Relaxed structures: P63/mmc Sr(0001) on Fm-3m Au(111)

4 cells of Sr(0001) on 9 of Au(111), with [2-1-10] along [10-1]; the film is strained by +2.0% and +2.0% in the plane and −0.8% along its normal. The learned potential PET-MAD placed the film on the substrate, for up to three pairs of terminations. DFT then relaxed up to 6 Å on each side of the interface, with the rest of the substrate held and the rest of the film rigid, and the same atoms of each slab alone.

The strained slab of P63/mmc Sr(0001) alone (Sr16), relaxed in r2SCAN+rVV10:
16
Lattice="8.722 0 0 -4.361 7.5535 0 0 0 24" pbc="T T F"
Sr -0.15 0.528 6.836
Sr 4.213 0.526 6.84
Sr -2.331 4.305 6.836
Sr 2.03 4.302 6.835
Sr 2.023 1.77 10.258
Sr 6.385 1.771 10.256
Sr -0.157 5.549 10.258
Sr 4.204 5.547 10.257
Sr -0.149 0.529 13.742
Sr 4.212 0.529 13.742
Sr -2.329 4.306 13.742
Sr 2.032 4.306 13.742
Sr 2.033 1.78 17.165
Sr 6.394 1.78 17.165
Sr -0.148 5.556 17.165
Sr 4.213 5.556 17.165
